Relaxed structures from a DFT study of a single Ir adatom at a B step (with a triangular microfacet), with Sn in every second site of its edge, of Ir(111)

They can include metastable forms and reference structures, such as a clean host or a free molecule. Learned potentials proposed many of the starting structures, and made any amorphous part.

A clean slab (Ir94Sn2), relaxed in r2SCAN+rVV10 with the first 48 atoms held:
96
Lattice="10.8442 0 0 0 12.7159 0 0 0 24.9" pbc="T T F"
Ir 0 4.624 2
Ir 2.711 4.624 2
Ir 5.422 4.624 2
Ir 8.133 4.624 2
Ir 1.356 6.936 2.409
Ir 4.067 6.936 2.409
Ir 6.778 6.936 2.409
Ir 9.489 6.936 2.409
Ir 0 9.248 2.817
Ir 2.711 9.248 2.817
Ir 5.422 9.248 2.817
Ir 8.133 9.248 2.817
Ir 1.356 11.56 3.226
Ir 4.067 11.56 3.226
Ir 6.778 11.56 3.226
Ir 9.489 11.56 3.226
Ir 0 1.156 3.635
Ir 2.711 1.156 3.635
Ir 5.422 1.156 3.635
Ir 8.133 1.156 3.635
Ir 1.356 3.468 4.043
Ir 4.067 3.468 4.043
Ir 6.778 3.468 4.043
Ir 9.489 3.468 4.043
Ir 0 5.78 4.452
Ir 2.711 5.78 4.452
Ir 5.422 5.78 4.452
Ir 8.133 5.78 4.452
Ir 1.356 8.092 4.861
Ir 4.067 8.092 4.861
Ir 6.778 8.092 4.861
Ir 9.489 8.092 4.861
Ir 0 10.404 5.27
Ir 2.711 10.404 5.27
Ir 5.422 10.404 5.27
Ir 8.133 10.404 5.27
Ir 1.356 0 5.678
Ir 4.067 0 5.678
Ir 6.778 0 5.678
Ir 9.489 0 5.678
Ir 0 2.312 6.087
Ir 2.711 2.312 6.087
Ir 5.422 2.312 6.087
Ir 8.133 2.312 6.087
Ir 1.356 4.624 6.496
Ir 4.067 4.624 6.496
Ir 6.778 4.624 6.496
Ir 9.489 4.624 6.496
Ir 0 6.93 6.88
Ir 2.711 6.93 6.88
Ir 5.422 6.93 6.88
Ir 8.133 6.93 6.88
Ir 1.356 9.24 7.295
Ir 4.067 9.236 7.299
Ir 6.778 9.24 7.295
Ir 9.489 9.236 7.299
Ir 2.714 11.558 7.687
Ir 5.419 11.558 7.687
Ir 8.136 11.558 7.687
Ir 10.841 11.558 7.687
Ir 1.356 1.139 8.103
Ir 4.067 1.145 8.115
Ir 6.778 1.139 8.103
Ir 9.489 1.145 8.115
Ir 2.715 3.447 8.501
Ir 5.418 3.447 8.501
Ir 8.137 3.447 8.501
Ir 10.84 3.447 8.501
Ir 1.356 5.78 8.92
Ir 4.067 5.782 8.924
Ir 6.778 5.78 8.92
Ir 9.489 5.782 8.924
Ir 0.01 8.131 9.374
Ir 2.701 8.131 9.374
Ir 5.432 8.131 9.374
Ir 8.123 8.131 9.374
Ir 1.356 10.449 9.712
Ir 4.067 10.418 9.697
Ir 6.778 10.449 9.712
Ir 9.489 10.418 9.697
Ir 0.002 -0.001 10.109
Ir 2.709 -0.001 10.109
Ir 5.425 -0.001 10.109
Ir 8.131 -0.001 10.109
Ir 1.356 2.287 10.511
Ir 4.067 2.323 10.509
Ir 6.778 2.287 10.511
Ir 9.489 2.323 10.509
Ir 0.039 4.548 10.903
Ir 2.672 4.548 10.903
Ir 5.461 4.548 10.903
Ir 8.094 4.548 10.903
Ir 1.356 6.843 11.292
Ir 6.778 6.843 11.292
Sn 4.067 6.911 11.628
Sn 9.489 6.911 11.628

A clean slab (Ir94Sn2), relaxed in PBEsol with the first 48 atoms held:
96
Lattice="10.834 0 0 0 12.704 0 0 0 24.8766" pbc="T T F"
Ir 0 4.62 1.998
Ir 2.708 4.62 1.998
Ir 5.417 4.62 1.998
Ir 8.125 4.62 1.998
Ir 1.354 6.929 2.406
Ir 4.063 6.929 2.406
Ir 6.771 6.929 2.406
Ir 9.48 6.929 2.406
Ir 0 9.239 2.815
Ir 2.708 9.239 2.815
Ir 5.417 9.239 2.815
Ir 8.125 9.239 2.815
Ir 1.354 11.549 3.223
Ir 4.063 11.549 3.223
Ir 6.771 11.549 3.223
Ir 9.48 11.549 3.223
Ir 0 1.155 3.631
Ir 2.708 1.155 3.631
Ir 5.417 1.155 3.631
Ir 8.125 1.155 3.631
Ir 1.354 3.465 4.04
Ir 4.063 3.465 4.04
Ir 6.771 3.465 4.04
Ir 9.48 3.465 4.04
Ir 0 5.775 4.448
Ir 2.708 5.775 4.448
Ir 5.417 5.775 4.448
Ir 8.125 5.775 4.448
Ir 1.354 8.084 4.856
Ir 4.063 8.084 4.856
Ir 6.771 8.084 4.856
Ir 9.48 8.084 4.856
Ir 0 10.394 5.265
Ir 2.708 10.394 5.265
Ir 5.417 10.394 5.265
Ir 8.125 10.394 5.265
Ir 1.354 0 5.673
Ir 4.063 0 5.673
Ir 6.771 0 5.673
Ir 9.48 0 5.673
Ir 0 2.31 6.081
Ir 2.708 2.31 6.081
Ir 5.417 2.31 6.081
Ir 8.125 2.31 6.081
Ir 1.354 4.62 6.49
Ir 4.063 4.62 6.49
Ir 6.771 4.62 6.49
Ir 9.48 4.62 6.49
Ir 0 6.925 6.875
Ir 2.709 6.925 6.875
Ir 5.417 6.925 6.875
Ir 8.126 6.925 6.875
Ir 1.354 9.232 7.29
Ir 4.063 9.228 7.293
Ir 6.771 9.232 7.29
Ir 9.48 9.228 7.293
Ir 2.711 11.548 7.681
Ir 5.415 11.548 7.681
Ir 8.128 11.548 7.681
Ir 10.832 11.548 7.681
Ir 1.354 1.14 8.095
Ir 4.063 1.145 8.104
Ir 6.771 1.14 8.095
Ir 9.48 1.145 8.104
Ir 2.713 3.445 8.492
Ir 5.413 3.445 8.492
Ir 8.13 3.445 8.492
Ir 10.83 3.445 8.492
Ir 1.354 5.773 8.91
Ir 4.063 5.775 8.916
Ir 6.771 5.773 8.91
Ir 9.48 5.775 8.916
Ir 0.01 8.123 9.363
Ir 2.698 8.123 9.363
Ir 5.427 8.123 9.363
Ir 8.115 8.123 9.363
Ir 1.354 10.439 9.7
Ir 4.063 10.411 9.687
Ir 6.771 10.439 9.7
Ir 9.48 10.411 9.687
Ir 0.002 0 10.097
Ir 2.707 0 10.097
Ir 5.419 0 10.097
Ir 8.124 0 10.097
Ir 1.354 2.285 10.499
Ir 4.063 2.317 10.497
Ir 6.771 2.285 10.499
Ir 9.48 2.317 10.497
Ir 0.038 4.541 10.891
Ir 2.671 4.541 10.891
Ir 5.455 4.541 10.891
Ir 8.088 4.541 10.891
Ir 1.354 6.831 11.278
Ir 6.771 6.831 11.278
Sn 4.063 6.904 11.622
Sn 9.48 6.904 11.622

A clean slab (Ir94Sn2), relaxed in RPBE with the first 48 atoms held:
96
Lattice="10.9924 0 0 0 12.8898 0 0 0 25.2404" pbc="T T F"
Ir 0 4.687 2.027
Ir 2.748 4.687 2.027
Ir 5.496 4.687 2.027
Ir 8.244 4.687 2.027
Ir 1.374 7.031 2.442
Ir 4.122 7.031 2.442
Ir 6.87 7.031 2.442
Ir 9.618 7.031 2.442
Ir 0 9.374 2.856
Ir 2.748 9.374 2.856
Ir 5.496 9.374 2.856
Ir 8.244 9.374 2.856
Ir 1.374 11.718 3.27
Ir 4.122 11.718 3.27
Ir 6.87 11.718 3.27
Ir 9.618 11.718 3.27
Ir 0 1.172 3.685
Ir 2.748 1.172 3.685
Ir 5.496 1.172 3.685
Ir 8.244 1.172 3.685
Ir 1.374 3.515 4.099
Ir 4.122 3.515 4.099
Ir 6.87 3.515 4.099
Ir 9.618 3.515 4.099
Ir 0 5.859 4.513
Ir 2.748 5.859 4.513
Ir 5.496 5.859 4.513
Ir 8.244 5.859 4.513
Ir 1.374 8.203 4.927
Ir 4.122 8.203 4.927
Ir 6.87 8.203 4.927
Ir 9.618 8.203 4.927
Ir 0 10.546 5.342
Ir 2.748 10.546 5.342
Ir 5.496 10.546 5.342
Ir 8.244 10.546 5.342
Ir 1.374 0 5.756
Ir 4.122 0 5.756
Ir 6.87 0 5.756
Ir 9.618 0 5.756
Ir 0 2.344 6.17
Ir 2.748 2.344 6.17
Ir 5.496 2.344 6.17
Ir 8.244 2.344 6.17
Ir 1.374 4.687 6.585
Ir 4.122 4.687 6.585
Ir 6.87 4.687 6.585
Ir 9.618 4.687 6.585
Ir 0 7.024 6.972
Ir 2.748 7.024 6.972
Ir 5.496 7.024 6.972
Ir 8.245 7.024 6.972
Ir 1.374 9.366 7.393
Ir 4.122 9.36 7.397
Ir 6.87 9.366 7.393
Ir 9.618 9.36 7.397
Ir 2.751 11.717 7.788
Ir 5.494 11.717 7.788
Ir 8.247 11.717 7.788
Ir 10.99 11.717 7.788
Ir 1.374 1.156 8.21
Ir 4.122 1.162 8.221
Ir 6.87 1.156 8.21
Ir 9.618 1.162 8.221
Ir 2.753 3.495 8.613
Ir 5.491 3.495 8.613
Ir 8.249 3.495 8.613
Ir 10.988 3.495 8.613
Ir 1.374 5.86 9.04
Ir 4.122 5.862 9.046
Ir 6.87 5.86 9.04
Ir 9.618 5.862 9.046
Ir 0.01 8.243 9.501
Ir 2.738 8.243 9.501
Ir 5.506 8.243 9.501
Ir 8.235 8.243 9.501
Ir 1.374 10.594 9.839
Ir 4.122 10.563 9.824
Ir 6.87 10.594 9.839
Ir 9.618 10.563 9.824
Ir 0.003 -0.001 10.243
Ir 2.746 -0.001 10.243
Ir 5.499 -0.001 10.243
Ir 8.242 -0.001 10.243
Ir 4.122 2.352 10.648
Ir 9.618 2.352 10.648
Ir 1.374 2.316 10.651
Ir 6.87 2.316 10.651
Ir 0.04 4.604 11.049
Ir 2.708 4.604 11.049
Ir 5.536 4.604 11.049
Ir 8.205 4.604 11.049
Ir 1.374 6.928 11.444
Ir 6.87 6.928 11.444
Sn 4.122 7.005 11.826
Sn 9.618 7.005 11.826
